Relaxed point defects in La3RhO6 (R-3)

Each is one defect in a periodic cell, named by the atoms that it adds and removes. Nearby atoms may have rearranged, and its site needn't be the most stable one. Unless it was free, the lattice is the bulk crystal's, which may come from another functional.

O in place of one La atom (La17O37Rh6, charge -4, atomic moments summing to 0.9 μB), loosely relaxed in r2SCAN:
60
Lattice="5.086 -8.8092 0 -5.086 -8.8092 0 0 0 -10.3791" pbc="T T T"
O -0.97 -12.544 -9.869
O 2.533 -6.107 -9.945
O 1.903 -12.024 -9.657
O -0.436 -9.842 -9.622
O 3.323 -8.754 -9.552
O -3.823 -7.396 -9.512
O 0.772 -1.722 -9.332
La 1.246 -7.896 -8.895
La 1.858 -4.242 -8.823
La -2.644 -5.491 -8.727
Rh 0.116 -11.562 -8.624
La 3.618 -10.759 -8.478
La -2.515 -9.211 -8.531
O -1.089 -7.271 -7.879
O -0.632 -4.253 -7.886
O -1.713 -11.348 -7.579
O 1.317 -10.179 -7.61
O 0.721 -13.075 -7.489
O 1.779 -6.135 -7.454
Rh -0.06 -5.884 -6.732
O 3.867 -10.235 -6.188
O -3.266 -9.182 -6.241
O -0.58 -15.902 -6.055
O -1.976 -5.633 -5.902
O 0.596 -7.599 -5.67
O 1.083 -4.426 -5.712
La 0.805 -14.171 -5.38
La -2.518 -11.372 -5.349
La 1.574 -9.805 -5.327
Rh 0 -0.026 -5.135
La -1.661 -7.856 -5.015
La 2.524 -6.332 -5.046
La -0.95 -3.533 -5.035
O -1.142 -13.185 -4.49
O 1.795 -12.038 -4.445
O -0.703 -10.092 -4.43
O 0.628 -1.848 -4.166
O 3.235 -8.547 -4.1
O -3.853 -7.462 -4.084
Rh -0.009 -11.806 -3.429
O -1.196 -7.355 -2.76
O -0.679 -4.165 -2.804
O 1.806 -6.244 -2.745
O 0.684 -13.499 -2.413
O -1.803 -11.582 -2.435
O 1.162 -10.365 -2.429
La 0.946 -2.404 -1.893
La 2.597 -8.401 -1.789
La -3.388 -6.886 -1.815
Rh -0.016 -5.881 -1.721
La 2.524 -12.185 -1.559
La -0.84 -9.477 -1.536
O -0.525 -16.12 -1.313
La -1.602 -13.867 -1.332
O 4.014 -10.325 -1.086
O -3.137 -9.152 -1.001
O 0.502 -7.663 -0.742
O 1.022 -4.342 -0.725
O -1.82 -5.494 -0.598
Rh -4.996 -8.873 -0.064

O in place of one Rh atom (La18O37Rh5, charge -3), loosely relaxed in r2SCAN:
60
Lattice="5.086 -8.8092 0 -5.086 -8.8092 0 0 0 -10.3791" pbc="T T T"
O -1.145 -13.142 -9.761
O 1.857 -12.036 -9.709
O -0.69 -9.981 -9.685
O 4.421 -8.718 -9.363
O 2.951 -8.518 -9.409
O -3.724 -7.06 -9.398
O 0.838 -2.068 -9.409
La -2.843 -9.194 -8.757
La 1.722 -4.043 -8.754
La 0.716 -8.281 -8.72
La -2.415 -5.344 -8.742
La -0.765 -15.284 -8.64
Rh 0.006 -11.73 -8.648
La 3.623 -10.757 -8.579
O -1.189 -7.282 -7.831
O 1.82 -6.253 -7.81
O -0.572 -4.133 -7.809
O 0.615 -13.481 -7.589
O -1.798 -11.401 -7.595
O 1.226 -10.351 -7.58
Rh 0.013 -5.884 -6.835
O -0.578 -15.872 -6.288
O 3.893 -10.221 -6.267
O -3.303 -9.154 -6.315
O 0.643 -7.62 -5.858
O -1.819 -5.576 -5.857
O 1.185 -4.455 -5.854
La -2.508 -11.288 -5.35
La 0.877 -14.144 -5.295
La 1.637 -9.812 -5.318
Rh -5.076 -8.813 -5.204
La -1.666 -7.833 -5.06
La 2.517 -6.34 -5.072
La -0.84 -3.488 -5.01
O -1.174 -13.183 -4.518
O 1.84 -12.044 -4.513
O -0.664 -10.014 -4.526
O 3.281 -8.475 -4.137
O -3.893 -7.427 -4.111
O 0.623 -1.727 -4.117
Rh 0 -11.741 -3.537
O -1.239 -7.269 -2.796
O 1.789 -6.268 -2.832
O -0.57 -4.148 -2.789
O 0.63 -13.472 -2.561
O 1.18 -10.331 -2.564
O -1.801 -11.407 -2.549
La 2.74 -8.414 -1.772
La -1.677 -13.65 -1.694
La -3.573 -6.95 -1.668
Rh 0.005 -5.892 -1.744
La 0.847 -2.246 -1.672
La 2.473 -12.249 -1.644
La -0.805 -9.347 -1.644
O 3.811 -10.437 -1.197
O -0.785 -15.683 -1.141
O -3.035 -9.09 -1.023
O 0.645 -7.639 -0.661
O -1.804 -5.535 -0.672
O 1.211 -4.493 -0.687

O in place of one Rh atom (La18O37Rh5, charge -5), loosely relaxed in r2SCAN:
60
Lattice="5.086 -8.8092 0 -5.086 -8.8092 0 0 0 -10.3791" pbc="T T T"
O -1.134 -13.167 -9.792
O 1.8 -12.023 -9.794
O -0.652 -10.061 -9.797
O 2.777 -8.53 -9.595
O -3.688 -6.957 -9.602
O 0.91 -2.141 -9.6
La -2.945 -9.128 -8.751
La 0.674 -8.329 -8.762
La -2.465 -5.241 -8.764
La 1.787 -4.059 -8.76
La -0.791 -15.615 -8.749
Rh 0.004 -11.75 -8.694
La 3.744 -10.497 -8.744
O -5.082 -8.812 -8.26
O -1.25 -7.226 -7.856
O 1.791 -6.283 -7.862
O -0.546 -4.12 -7.866
O 0.586 -13.495 -7.598
O -1.8 -11.381 -7.598
O 1.225 -10.37 -7.597
Rh 0 -5.875 -6.881
O -0.635 -15.837 -6.191
O 3.86 -10.253 -6.188
O -3.224 -9.154 -6.193
O 0.631 -7.625 -5.89
O -1.831 -5.544 -5.89
O 1.203 -4.452 -5.896
La 0.852 -14.144 -5.36
La -2.5 -11.281 -5.358
La 1.65 -9.811 -5.353
Rh 0.002 -0.003 -5.17
La -1.657 -7.804 -5.076
La 2.499 -6.348 -5.076
La -0.839 -3.476 -5.073
O -1.17 -13.189 -4.519
O 1.834 -12.041 -4.52
O -0.662 -10.016 -4.521
O 3.273 -8.486 -4.113
O -3.898 -7.399 -4.116
O 0.628 -1.735 -4.114
Rh 0.001 -11.749 -3.538
O -1.252 -7.237 -2.826
O 1.81 -6.281 -2.823
O -0.55 -4.106 -2.823
O 0.643 -13.473 -2.561
O -1.811 -11.44 -2.562
O 1.174 -10.329 -2.565
Rh 0.002 -5.873 -1.775
La -1.643 -13.671 -1.675
La 2.49 -12.214 -1.675
La -0.848 -9.359 -1.674
La 2.675 -8.42 -1.689
La -3.535 -6.919 -1.69
La 0.87 -2.286 -1.685
O -0.775 -15.737 -1.093
O 3.843 -10.425 -1.094
O -3.066 -9.08 -1.096
O 0.528 -7.617 -0.712
O -1.771 -5.457 -0.712
O 1.249 -4.547 -0.711

La in place of one O atom (La19O35Rh6, charge +1), loosely relaxed in r2SCAN:
60
Lattice="5.086 -8.8092 0 -5.086 -8.8092 0 0 0 -10.3791" pbc="T T T"
Rh 5.006 -8.793 -10.115
O -1.43 -12.889 -9.889
O 1.58 -12.182 -9.932
O -0.551 -9.917 -9.824
O 3.321 -8.504 -8.935
O -4.143 -7.484 -8.886
O 0.494 -1.546 -8.888
La -0.967 -14.878 -8.815
Rh -0.1 -11.688 -8.796
La 0.897 -8.23 -8.817
La -2.511 -5.579 -8.798
La 1.426 -3.786 -8.796
La 3.127 -10.972 -8.717
La -2.424 -9.286 -8.628
O -0.772 -4.208 -8.068
O -1.155 -7.383 -7.994
O 0.558 -13.414 -7.836
O -1.87 -11.365 -7.655
O 1.041 -10.35 -7.67
Rh 0.117 -5.915 -7.181
La 4.8 -8.719 -6.722
O -1.058 -15.363 -6.548
O 3.526 -10.599 -6.411
O 0.842 -7.626 -6.186
O 1.25 -4.428 -6.241
O -2.222 -5.567 -6.06
O -3.111 -9.106 -6.031
La 0.673 -13.895 -5.498
La -2.472 -11.315 -5.344
La 1.55 -9.841 -5.341
La -1.562 -7.588 -5.159
La -0.958 -3.734 -5.222
La 2.33 -6.213 -5.017
O -0.683 -9.986 -4.475
O 1.741 -12.016 -4.402
O -1.306 -13.145 -4.309
Rh -4.512 -8.901 -4.268
O -3.918 -6.961 -4.257
O 0.497 -2.145 -4.261
O 3.425 -8.46 -4.143
Rh -0.079 -11.69 -3.422
O -1.258 -7.238 -2.843
O 1.729 -6.251 -2.774
O -0.693 -4.211 -2.849
O -1.929 -11.349 -2.483
O 1.132 -10.24 -2.517
O 0.538 -13.414 -2.389
La -3.604 -6.863 -1.972
La 0.762 -2.314 -1.964
La 2.64 -8.401 -1.926
La -1.766 -13.595 -1.713
La 2.426 -12.221 -1.732
La -0.906 -9.285 -1.688
Rh -0.084 -5.875 -1.741
O -0.724 -15.867 -0.823
O 3.88 -10.243 -0.819
O -3.351 -9.064 -0.787
O 0.667 -7.61 -0.694
O -1.948 -5.611 -0.733
O 1.052 -4.371 -0.696

La in place of one O atom (La19O35Rh6, charge +3), loosely relaxed in r2SCAN:
60
Lattice="5.086 -8.8092 0 -5.086 -8.8092 0 0 0 -10.3791" pbc="T T T"
Rh 5.037 -8.811 -10.072
O -1.354 -12.919 -9.914
O 1.59 -12.335 -9.803
O -0.479 -10.031 -9.803
La -1.025 -14.937 -8.939
O 3.378 -8.547 -8.859
La 0.954 -8.202 -8.853
O -4.13 -7.543 -8.794
La -2.555 -5.626 -8.811
La 1.464 -3.845 -8.798
O 0.51 -1.508 -8.799
Rh -0.101 -11.77 -8.716
La 3.147 -11.02 -8.691
La -2.342 -9.327 -8.59
O -0.753 -4.271 -8.102
O -1.085 -7.365 -7.994
O 1.858 -6.088 -7.989
O 0.394 -13.593 -7.656
O -1.87 -11.407 -7.624
O 1.067 -10.387 -7.615
Rh 0.005 -5.877 -7.029
La 4.873 -8.754 -6.772
O 3.611 -10.558 -6.41
O -1.85 -5.603 -6.106
O -3.094 -9.145 -6.031
O 0.746 -7.548 -5.987
O 1.118 -4.409 -6.038
La 0.912 -13.798 -5.403
La 1.559 -9.801 -5.379
La -2.443 -11.326 -5.298
La -1.512 -7.688 -5.034
La 2.392 -6.178 -5.018
La -0.897 -3.629 -5.035
O -0.637 -9.992 -4.466
O -1.175 -13.176 -4.407
O 1.828 -11.954 -4.368
Rh -4.462 -8.832 -4.32
O 3.47 -8.28 -4.316
O -3.84 -6.902 -4.325
O 0.541 -2.054 -4.155
Rh -0.014 -11.688 -3.437
O 1.703 -6.201 -2.885
O -1.254 -7.266 -2.762
O -0.696 -4.176 -2.738
O -1.882 -11.383 -2.532
O 1.173 -10.248 -2.503
O 0.606 -13.426 -2.434
La 2.677 -8.394 -2.01
La -3.55 -6.876 -1.958
La 0.795 -2.303 -1.865
La -1.721 -13.599 -1.747
Rh -0.052 -5.876 -1.723
La 2.431 -12.22 -1.624
La -0.858 -9.334 -1.633
O -0.706 -15.887 -0.838
O 3.875 -10.218 -0.798
O -3.31 -9.066 -0.74
O 0.765 -7.651 -0.748
O -1.911 -5.645 -0.688
O 1.125 -4.386 -0.72

La in place of one O atom (La19O35Rh6, charge -1), loosely relaxed in r2SCAN:
60
Lattice="5.086 -8.8092 0 -5.086 -8.8092 0 0 0 -10.3791" pbc="T T T"
Rh 4.978 -8.783 -10.369
O -0.637 -9.953 -9.854
O -1.35 -13.133 -9.753
O 1.715 -12.115 -9.822
O -4.052 -7.335 -9.376
O 0.567 -1.704 -9.372
O 3.169 -8.477 -9.32
La 0.788 -8.263 -8.883
Rh -0.09 -11.721 -8.792
La -2.54 -5.449 -8.787
La 1.499 -3.84 -8.792
La -0.921 -15.144 -8.655
La 3.312 -10.803 -8.652
La -2.593 -9.225 -8.7
O -1.209 -7.311 -8.078
O -0.762 -4.122 -8.047
O 0.511 -13.437 -7.743
O -1.858 -11.363 -7.727
O 1.065 -10.34 -7.745
Rh 0.075 -5.88 -7.218
O -3.115 -9.109 -6.468
O -0.992 -15.52 -6.376
O 3.577 -10.511 -6.341
O 0.75 -7.617 -6.27
O 1.222 -4.4 -6.258
O -2.213 -5.523 -6.039
La 0.673 -13.932 -5.421
La -2.479 -11.274 -5.44
La 1.429 -9.852 -5.446
La 4.926 -8.782 -5.414
La -1.659 -7.636 -5.229
La -0.957 -3.697 -5.214
La 2.22 -6.21 -5.025
O -0.749 -9.976 -4.454
O -1.333 -13.124 -4.365
O 1.727 -11.987 -4.439
O -3.844 -7.093 -4.269
O 0.612 -2.094 -4.278
O 2.856 -8.406 -4.223
Rh -0.104 -11.702 -3.434
Rh -3.637 -9.065 -3.267
O -1.163 -7.118 -2.931
O 1.742 -6.162 -2.763
O -0.735 -4.154 -2.846
O 1.05 -10.272 -2.455
O 0.559 -13.395 -2.441
O -1.858 -11.444 -2.364
La 2.498 -8.373 -1.92
La -3.54 -6.742 -1.895
La 0.746 -2.485 -1.866
La -1.011 -9.258 -1.78
Rh -0.073 -5.839 -1.757
La 2.403 -12.134 -1.682
La -1.701 -13.657 -1.632
O -0.776 -15.873 -0.986
O 3.824 -10.233 -0.973
O -3.406 -9.056 -0.99
O 0.559 -7.589 -0.747
O -1.875 -5.512 -0.702
O 1.141 -4.487 -0.618

La in place of one O atom (La19O35Rh6, charge -3), loosely relaxed in r2SCAN:
60
Lattice="5.086 -8.8092 0 -5.086 -8.8092 0 0 0 -10.3791" pbc="T T T"
Rh 4.992 -8.84 -10.266
O -0.564 -9.946 -9.904
O -1.373 -13.031 -9.801
O 1.732 -12.069 -9.802
O -4.044 -7.36 -9.306
O 3.224 -8.494 -9.197
O 0.561 -1.713 -9.212
La 0.832 -8.265 -8.893
La -0.925 -15.071 -8.781
Rh -0.083 -11.692 -8.8
La -2.538 -5.449 -8.816
La 1.521 -3.824 -8.761
La -2.518 -9.256 -8.718
La 3.292 -10.842 -8.624
O -1.18 -7.3 -8.122
O -0.744 -4.13 -8.124
O 0.487 -13.423 -7.805
O -1.819 -11.36 -7.663
O 1.051 -10.326 -7.71
Rh 0.083 -5.858 -7.254
O -1.063 -15.419 -6.487
O -3.16 -9.063 -6.523
O 3.527 -10.597 -6.294
O 0.759 -7.588 -6.315
O 1.2 -4.363 -6.255
O -2.277 -5.409 -6.174
La 4.805 -8.723 -5.768
La 0.626 -13.856 -5.486
La -2.401 -11.181 -5.304
La 1.322 -9.893 -5.348
La -1.729 -7.534 -5.278
La -0.962 -3.713 -5.146
La 2.188 -6.19 -5.045
O -0.874 -9.53 -4.687
O -1.339 -13.242 -4.292
O 1.806 -12.116 -4.324
O 2.836 -8.403 -4.337
O -3.924 -6.934 -4.195
O 0.621 -2.163 -4.173
Rh -4.014 -8.986 -3.683
Rh -0.088 -11.766 -3.463
O -1.171 -7.132 -2.918
O 1.801 -6.202 -2.767
O -0.718 -4.175 -2.784
O 1.079 -10.223 -2.584
O -1.935 -11.386 -2.501
La 2.58 -8.406 -2.008
La -0.966 -9.296 -1.895
La -3.482 -6.924 -1.79
La 0.771 -2.443 -1.835
O 0.686 -13.736 -1.668
La -1.611 -13.623 -1.717
La 2.326 -12.21 -1.709
Rh -0.022 -5.867 -1.739
O -0.788 -15.983 -0.92
O 3.833 -10.266 -0.89
O -3.317 -9.188 -0.777
O 0.641 -7.643 -0.781
O -1.771 -5.581 -0.656
O 1.177 -4.488 -0.623

La in place of one O atom (La19O35Rh6, charge +2, atomic moments summing to 1 μB), loosely relaxed in r2SCAN:
60
Lattice="5.086 -8.8092 0 -5.086 -8.8092 0 0 0 -10.3791" pbc="T T T"
Rh 5.016 -8.78 -10.137
O -1.393 -12.898 -9.898
O 1.639 -12.22 -9.913
O -0.441 -9.948 -9.871
O 0.524 -1.569 -8.963
O 3.357 -8.488 -8.937
O -4.12 -7.468 -8.932
La -0.947 -14.857 -8.774
Rh -0.058 -11.709 -8.801
La 0.914 -8.219 -8.8
La -2.507 -5.565 -8.814
La 1.427 -3.809 -8.775
La 3.158 -10.956 -8.699
La -2.371 -9.31 -8.723
O -1.13 -7.346 -8.021
O -0.8 -4.19 -8.012
O 0.576 -13.413 -7.756
O -1.827 -11.42 -7.701
O 1.066 -10.352 -7.668
Rh 0.104 -5.887 -7.161
La 4.97 -8.705 -6.768
O -1.038 -15.403 -6.497
O 3.617 -10.526 -6.361
O -2.976 -9.136 -6.397
O 0.817 -7.618 -6.198
O 1.216 -4.367 -6.221
O -2.218 -5.602 -5.889
La 0.665 -13.966 -5.43
La -2.456 -11.277 -5.437
La 1.538 -9.845 -5.388
La -1.544 -7.686 -5.237
La -0.97 -3.722 -5.2
La 2.274 -6.166 -5.017
O 1.731 -12.01 -4.465
O -0.708 -9.974 -4.467
O -1.317 -13.105 -4.361
O 3.198 -8.342 -4.154
O -4.098 -7.332 -4.245
O 0.617 -1.951 -4.153
Rh -0.047 -0.14 -3.978
Rh -0.076 -11.688 -3.453
O -1.306 -7.225 -2.892
O 1.734 -6.216 -2.752
O -0.655 -4.132 -2.845
O 0.577 -13.463 -2.51
O 1.148 -10.241 -2.537
O -1.896 -11.359 -2.449
La -3.582 -6.873 -1.932
La 2.577 -8.363 -1.826
Rh -0.092 -5.859 -1.754
La 0.803 -2.354 -1.821
La -1.714 -13.601 -1.714
La 2.422 -12.203 -1.732
La -0.888 -9.282 -1.726
O -0.726 -15.847 -0.809
O 3.864 -10.231 -0.81
O -3.332 -9.055 -0.828
O 0.623 -7.572 -0.688
O -1.954 -5.601 -0.748
O 1.061 -4.435 -0.655

La in place of one O atom (La19O35Rh6, charge -2, atomic moments summing to 1 μB), loosely relaxed in r2SCAN:
60
Lattice="5.086 -8.8092 0 -5.086 -8.8092 0 0 0 -10.3791" pbc="T T T"
Rh 4.982 -8.784 -10.37
O -1.309 -13.089 -9.794
O 1.752 -12.102 -9.805
O -0.635 -9.95 -9.846
O 3.14 -8.46 -9.361
O -4.026 -7.287 -9.413
O 0.689 -1.952 -9.31
La 0.785 -8.286 -8.87
Rh -0.064 -11.717 -8.785
La -2.52 -5.453 -8.787
La -0.904 -15.138 -8.744
La 3.4 -10.8 -8.676
La -2.631 -9.273 -8.726
La 1.555 -3.944 -8.738
O -1.216 -7.333 -8.059
O -0.752 -4.15 -8.017
O 0.523 -13.445 -7.759
O -1.819 -11.381 -7.685
O 1.116 -10.347 -7.746
Rh 0.058 -5.907 -7.177
O -3.138 -9.115 -6.475
O -0.994 -15.529 -6.423
O 3.606 -10.52 -6.346
O 0.742 -7.643 -6.247
O 1.203 -4.415 -6.206
O -2.225 -5.524 -6.019
La 1.449 -9.853 -5.454
La 0.662 -13.933 -5.442
La -2.503 -11.257 -5.406
La 4.924 -8.779 -5.413
La -1.674 -7.642 -5.224
La -0.959 -3.702 -5.188
La 2.23 -6.228 -5.034
O 1.734 -11.993 -4.452
O -0.735 -9.953 -4.499
O -1.339 -13.114 -4.385
O -3.873 -7.085 -4.261
O 2.869 -8.409 -4.209
O 0.582 -2.081 -4.233
Rh -0.101 -11.676 -3.466
Rh -3.669 -9.04 -3.246
O -1.182 -7.104 -2.946
O 1.704 -6.16 -2.791
O -0.745 -4.143 -2.815
O 0.539 -13.365 -2.457
O -1.878 -11.354 -2.455
O 1.052 -10.255 -2.476
La 2.543 -8.343 -1.882
La -3.621 -6.742 -1.856
La -1.003 -9.219 -1.786
Rh -0.088 -5.841 -1.755
La 0.729 -2.477 -1.783
La -1.748 -13.589 -1.686
La 2.378 -12.135 -1.678
O -0.873 -15.657 -1.078
O 3.805 -10.291 -0.95
O -3.357 -9.089 -0.957
O 0.565 -7.589 -0.744
O -1.899 -5.526 -0.709
O 1.126 -4.52 -0.6

La in place of one O atom (La19O35Rh6, charge -4, atomic moments summing to 1 μB), loosely relaxed in r2SCAN:
60
Lattice="5.086 -8.8092 0 -5.086 -8.8092 0 0 0 -10.3791" pbc="T T T"
Rh 5.008 -8.829 -10.3
O -0.565 -9.957 -9.884
O -1.328 -13.012 -9.827
O 1.775 -12.058 -9.783
O -4.015 -7.31 -9.382
O 3.185 -8.484 -9.237
O 0.694 -1.949 -9.194
La -0.912 -15.092 -8.852
La 0.819 -8.302 -8.864
Rh -0.054 -11.698 -8.79
La -2.522 -5.448 -8.803
La -2.56 -9.301 -8.738
La 1.581 -3.931 -8.712
La 3.391 -10.832 -8.649
O -1.193 -7.322 -8.09
O -0.728 -4.157 -8.092
O 0.497 -13.445 -7.821
O 1.099 -10.351 -7.698
O -1.781 -11.38 -7.629
Rh 0.072 -5.887 -7.214
O -1.072 -15.423 -6.522
O -3.188 -9.065 -6.531
O 3.556 -10.595 -6.299
O 0.762 -7.62 -6.295
O -2.287 -5.399 -6.157
O 1.191 -4.381 -6.21
La 4.8 -8.71 -5.748
La 0.617 -13.844 -5.505
La -2.413 -11.168 -5.272
La 1.324 -9.893 -5.337
La -1.76 -7.525 -5.273
La -0.958 -3.711 -5.131
La 2.193 -6.207 -5.046
O -0.883 -9.501 -4.701
O -1.348 -13.238 -4.309
O 1.816 -12.113 -4.333
O 2.843 -8.407 -4.313
O -3.961 -6.927 -4.209
O 0.607 -2.153 -4.128
Rh -4.039 -8.97 -3.651
Rh -0.083 -11.759 -3.483
O -1.228 -7.117 -2.905
O 1.744 -6.198 -2.792
O -0.71 -4.173 -2.77
O -1.937 -11.332 -2.557
O 1.077 -10.212 -2.594
La 2.594 -8.375 -1.961
La -0.97 -9.268 -1.894
O 0.69 -13.67 -1.78
La -3.558 -6.901 -1.769
La 0.785 -2.442 -1.768
La -1.642 -13.595 -1.742
La 2.346 -12.191 -1.707
Rh -0.047 -5.87 -1.733
O -0.936 -15.742 -1.002
O 3.833 -10.308 -0.894
O -3.253 -9.198 -0.787
O 0.62 -7.647 -0.765
O -1.805 -5.573 -0.656
O 1.177 -4.521 -0.615

Rh in place of one O atom (La18O35Rh7, charge +1, atomic moments summing to 1.9 μB), loosely relaxed in r2SCAN:
60
Lattice="5.086 -8.8092 0 -5.086 -8.8092 0 0 0 -10.3791" pbc="T T T"
Rh 5.071 -8.794 -10.354
O -1.247 -12.947 -9.887
O 1.775 -12.132 -9.679
O -0.632 -9.958 -9.622
O -3.919 -7.323 -9.457
O 0.657 -1.702 -9.379
O 3.351 -8.509 -9.194
La -0.882 -14.972 -8.894
La -2.472 -5.5 -8.771
La 1.567 -3.905 -8.804
La 0.867 -8.242 -8.731
Rh -0.041 -11.721 -8.649
La 3.428 -10.859 -8.547
La -2.646 -9.213 -8.429
O -1.159 -7.331 -7.884
O 1.82 -6.12 -7.95
O -0.68 -4.17 -7.92
O 0.52 -13.562 -7.604
O -1.873 -11.396 -7.633
O 1.204 -10.397 -7.552
Rh 3.997 -8.288 -7.137
Rh -0.002 -5.872 -6.924
O 3.956 -10.222 -6.166
O -3.224 -9.175 -6.122
O 0.659 -7.57 -5.906
O -1.821 -5.606 -5.916
O 1.155 -4.468 -5.934
La 0.934 -14.011 -5.318
La -2.452 -11.354 -5.3
La 1.625 -9.788 -5.319
Rh -5.045 -8.761 -5.122
La 2.486 -6.308 -5.093
La -1.592 -7.813 -4.995
La -0.821 -3.548 -4.96
O 1.831 -12.01 -4.454
O -0.635 -10.03 -4.473
O -1.142 -13.234 -4.421
O -3.957 -7.277 -4.201
O 3.348 -8.387 -4.103
O 0.751 -2.099 -4.029
Rh 0.011 -11.73 -3.456
O 1.732 -6.247 -2.881
O -1.281 -7.315 -2.722
O -0.711 -4.182 -2.71
O 0.67 -13.449 -2.459
O -1.797 -11.439 -2.46
O 1.136 -10.29 -2.474
La 2.562 -8.377 -1.896
La -1.678 -13.672 -1.763
La -3.499 -6.843 -1.842
La 0.84 -2.398 -1.808
Rh -0.039 -5.902 -1.709
La 2.447 -12.171 -1.56
La -0.906 -9.391 -1.516
O -3.329 -9.078 -1.042
O -0.743 -15.86 -0.942
O 3.862 -10.23 -0.903
O 0.643 -7.658 -0.657
O 1.202 -4.519 -0.695
O -1.834 -5.547 -0.636

Rh in place of one O atom (La18O35Rh7, charge +3), loosely relaxed in r2SCAN:
60
Lattice="5.086 -8.8092 0 -5.086 -8.8092 0 0 0 -10.3791" pbc="T T T"
Rh -5.052 -8.807 -10.282
O -1.214 -13.004 -9.81
O 1.793 -12.16 -9.708
O -0.579 -9.979 -9.654
O -3.847 -7.377 -9.389
O 0.733 -1.763 -9.386
O 3.428 -8.499 -9
La -0.752 -15.022 -8.812
La 0.882 -8.248 -8.818
La -2.412 -5.51 -8.781
La 1.638 -3.951 -8.731
Rh 0.006 -11.738 -8.643
La 3.475 -10.877 -8.644
La -2.575 -9.268 -8.448
O -0.62 -4.192 -7.964
O -1.072 -7.331 -7.858
O 0.601 -13.553 -7.57
O -1.805 -11.422 -7.574
O 1.234 -10.379 -7.593
O 2.107 -6.314 -7.649
Rh 3.339 -8.203 -6.909
Rh 0.033 -5.87 -6.87
O 4.095 -10.018 -6.415
O -3.135 -9.181 -6.16
O -1.777 -5.511 -5.947
O 1.099 -4.325 -5.936
O 0.589 -7.507 -5.752
La 1.426 -9.802 -5.368
La 0.931 -13.979 -5.291
La -2.471 -11.283 -5.288
Rh -4.935 -8.861 -5.19
La -1.635 -7.74 -4.962
La 2.347 -6.092 -4.981
La -0.868 -3.422 -5.006
O 3.302 -8.273 -4.732
O -1.137 -13.163 -4.415
O 1.838 -11.978 -4.43
O -0.696 -9.981 -4.39
O -3.946 -7.258 -4.193
O 0.614 -1.706 -4.049
Rh 0.003 -11.707 -3.434
O 1.816 -6.252 -2.767
O -0.59 -4.139 -2.796
O -1.254 -7.287 -2.689
O 0.676 -13.431 -2.466
O -1.831 -11.439 -2.461
O 1.179 -10.256 -2.493
La 2.605 -8.381 -1.979
La -3.495 -6.845 -1.847
La 0.861 -2.378 -1.754
La -1.631 -13.641 -1.654
Rh 0.004 -5.878 -1.702
La 2.473 -12.177 -1.587
La -0.88 -9.383 -1.558
O -3.329 -9.071 -1.026
O -0.737 -15.907 -0.885
O 3.861 -10.193 -0.856
O 0.746 -7.666 -0.701
O -1.806 -5.514 -0.677
O 1.224 -4.497 -0.643

Rh in place of one O atom (La18O35Rh7, charge -1), loosely relaxed in r2SCAN:
60
Lattice="5.086 -8.8092 0 -5.086 -8.8092 0 0 0 -10.3791" pbc="T T T"
O -1.186 -13.017 -9.808
O -0.676 -9.892 -9.655
O 1.876 -11.995 -9.634
O 3.195 -8.53 -9.534
O -3.921 -7.293 -9.531
O 0.646 -1.658 -9.394
La 0.865 -8.211 -8.771
La -2.519 -5.412 -8.764
La 1.571 -3.878 -8.803
La -0.929 -15.087 -8.673
Rh -0.003 -11.66 -8.659
La 3.501 -10.663 -8.404
La -2.673 -9.147 -8.443
O 1.7 -6.085 -8.048
O -1.201 -7.299 -7.9
O -0.697 -4.133 -7.931
O -1.85 -11.373 -7.666
O 0.596 -13.364 -7.612
O 1.22 -10.289 -7.552
Rh -0.033 -5.859 -6.944
Rh -0.566 -16.309 -6.793
O 3.898 -10.383 -6.08
O -3.198 -9.269 -6.133
O 1.177 -4.464 -5.988
O 0.655 -7.565 -5.931
O -1.844 -5.622 -5.91
La 0.889 -14.076 -5.358
La -2.409 -11.382 -5.342
La 1.661 -9.794 -5.281
La 2.469 -6.308 -5.056
La -1.624 -7.843 -5.027
La -0.821 -3.608 -4.956
Rh 0.053 -0.119 -5.02
O -1.128 -13.238 -4.371
O 1.821 -12.025 -4.45
O -0.636 -10.04 -4.446
O -3.885 -7.349 -4.154
O 3.279 -8.433 -4.091
O 0.817 -2.181 -4.043
Rh 0.029 -11.741 -3.429
O -1.235 -7.272 -2.761
O 1.764 -6.217 -2.812
O -0.691 -4.145 -2.672
O 1.153 -10.289 -2.453
O 0.702 -13.426 -2.403
O -1.757 -11.45 -2.398
La 2.567 -8.367 -1.838
La -3.468 -6.818 -1.849
La 0.907 -2.4 -1.828
La -1.619 -13.684 -1.68
Rh -0.025 -5.877 -1.697
La -0.895 -9.363 -1.551
La 2.487 -12.128 -1.516
O 3.956 -10.228 -1.053
O -0.693 -15.855 -1.032
O -3.276 -9.065 -1.038
O 0.594 -7.629 -0.676
O 1.224 -4.504 -0.669
O -1.826 -5.51 -0.625
Rh -0.018 -17.58 -0.059
